Relaxed surfaces of TaSc3Ru4 (Im-3m)

Miller indices refer to the conventional cell with roughly a = 6.4 Å. A slab's termination, or an adsorbate's site, needn't be the most stable one. Unless it was free, the lattice is the bulk crystal's, which may come from another functional.

A (110) slab (12 Ru, 9 Sc and 3 Ta atoms), relaxed in r2SCAN with the first 8 atoms held:
24
Lattice="5.4979 0 0 -1.8326 5.1834 0 0 0 26.1225" pbc="T T F"
Sc 0 0 11.939
Ru 2.749 0 11.939
Ru -0.916 2.592 11.939
Ta 1.833 2.592 11.939
Ru 0.916 1.296 14.183
Sc 3.665 1.296 14.183
Sc 0 3.888 14.183
Ru 2.749 3.888 14.183
Sc 1.833 2.592 7.347
Ru 2.749 0 7.509
Ru -0.916 2.592 7.509
Ta 0 0 7.623
Ru 0.915 1.294 9.675
Sc 3.637 1.316 9.692
Sc 0.028 3.868 9.692
Ru 2.75 3.889 9.675
Ta 0 0 16.446
Ru 2.749 0 16.448
Ru -0.916 2.592 16.448
Sc 1.833 2.592 16.411
Ru 0.844 1.194 18.538
Ru 2.821 3.989 18.538
Sc 3.583 1.354 18.675
Sc 0.083 3.829 18.675

A (211) slab (16 Ru, 12 Sc and 4 Ta atoms), relaxed in r2SCAN with the first 16 atoms held:
32
Lattice="5.4979 0 0 0 8.978 0 0 0 23.971" pbc="T T F"
Ru 0.916 2.244 10.042
Sc 3.665 2.244 10.042
Ru 0.916 6.733 10.042
Sc 3.665 6.733 10.042
Ta 1.833 0 11.338
Ru 4.582 0 11.338
Sc 1.833 4.489 11.338
Ru 4.582 4.489 11.338
Sc 0 2.244 12.633
Ru 2.749 2.244 12.633
Sc 0 6.733 12.633
Ru 2.749 6.733 12.633
Ru 0.916 0 13.929
Sc 3.665 0 13.929
Ru 0.916 4.489 13.929
Ta 3.665 4.489 13.929
Sc 1.814 2.301 7.494
Sc 1.814 6.677 7.494
Ru 4.671 2.484 7.627
Ru 4.671 6.494 7.627
Sc 5.408 0 8.696
Ru 2.681 4.489 8.71
Ru 2.662 0 8.827
Ta 5.495 4.489 8.819
Sc 1.892 2.244 15.26
Ru 4.634 2.188 15.292
Sc 1.892 6.734 15.26
Ru 4.634 6.79 15.292
Ta 0.074 0 16.306
Ru 2.944 4.489 16.261
Ru 2.559 0 16.399
Sc 5.493 4.489 16.495

A (321) slab (28 Ru, 21 Sc and 7 Ta atoms), relaxed in r2SCAN with the first 24 atoms held:
56
Lattice="5.4979 0 0 -1.8326 13.7141 0 0 0 25.9284" pbc="T T F"
Ru 0.916 3.429 10.843
Sc 3.665 3.429 10.843
Sc 0 10.286 10.843
Ru 2.749 10.286 10.843
Sc 1.833 0.98 11.692
Ru 4.582 0.98 11.692
Ru 0.916 7.837 11.692
Ta 3.665 7.837 11.692
Sc 1.833 5.388 12.54
Ru 4.582 5.388 12.54
Ru 0.916 12.245 12.54
Sc 3.665 12.245 12.54
Ta 0 2.939 13.388
Ru 2.749 2.939 13.388
Ru -0.916 9.796 13.388
Sc 1.833 9.796 13.388
Ru 0.916 0.49 14.237
Sc 3.665 0.49 14.237
Sc 0 7.347 14.237
Ru 2.749 7.347 14.237
Ru 0.916 4.898 15.085
Sc 3.665 4.898 15.085
Ta 0 11.755 15.085
Ru 2.749 11.755 15.085
Sc 3.714 6.33 7.513
Sc 0.056 13.301 7.51
Ru 1.088 6.065 7.596
Ru 2.751 13.155 7.718
Ru 4.495 3.972 8.341
Sc 3.699 10.745 8.279
Ta 1.872 3.928 8.425
Ru 0.932 10.932 8.398
Sc -0.053 1.494 9.112
Ru 2.722 1.487 9.099
Sc 1.73 8.318 9.106
Ru -1.005 8.304 9.23
Sc 0.003 5.873 10.024
Ru 2.764 5.896 10.013
Ru -0.9 12.745 9.98
Ta 1.848 12.724 10.023
Sc 1.773 2.484 15.909
Ru 4.563 2.478 15.9
Ru 0.91 9.308 15.933
Sc 3.66 9.309 15.918
Ta 1.86 6.862 16.707
Sc 0.065 0.006 16.836
Ru 2.795 0.055 16.823
Ru -0.864 6.84 16.797
Ru -0.782 11.251 17.459
Ru 2.822 4.378 17.589
Sc 1.87 11.259 17.656
Sc 0.046 4.481 17.772
Ta 3.669 2.024 18.208
Ru 0.653 2.033 18.339
Ru 2.587 8.616 18.256
Sc -0.014 8.678 18.403

A (310) slab (24 Ru, 18 Sc and 6 Ta atoms), relaxed in r2SCAN with the first 16 atoms held:
48
Lattice="6.3484 0 0 -3.1742 10.0377 0 0 0 25.9415" pbc="T T F"
Ru 1.587 0 11.465
Ru 4.761 0 11.465
Sc 0 5.019 11.465
Sc 3.174 5.019 11.465
Ru 1.587 3.011 12.469
Ru 4.761 3.011 12.469
Sc 0 8.03 12.469
Ta 3.174 8.03 12.469
Sc 0 1.004 13.473
Sc 3.174 1.004 13.473
Ru -1.587 6.023 13.473
Ru 1.587 6.023 13.473
Ta 0 4.015 14.476
Sc 3.174 4.015 14.476
Ru -1.587 9.034 14.476
Ru 1.587 9.034 14.476
Sc 3.174 2.83 7.507
Sc 0 2.863 7.575
Ru -1.469 7.884 7.653
Ru 1.469 7.884 7.653
Sc 3.174 6.047 8.349
Ru 1.654 1.068 8.528
Ru 4.694 1.068 8.528
Ta 0 6.085 8.557
Ru 1.589 3.999 9.376
Ru 4.76 3.999 9.376
Sc 3.174 9.031 9.398
Sc 0 9.041 9.463
Sc 0 2.003 10.491
Ta 3.174 2.011 10.474
Ru -1.614 7.025 10.473
Ru 1.614 7.025 10.473
Sc 3.174 7.036 15.393
Ru 1.569 2.056 15.525
Ru 4.779 2.056 15.525
Sc 0 7.022 15.476
Ta 3.174 0.025 16.426
Sc 3.174 10.027 16.475
Ru -1.58 5.034 16.584
Ru 1.58 5.034 16.584
Ru -1.608 8 17.507
Ru 1.608 8 17.507
Sc 0 2.914 17.57
Sc 3.174 2.971 17.57
Ru 1.728 0.787 18.248
Ru 4.62 0.787 18.248
Ta 3.174 6.241 18.214
Sc 0 6.24 18.493
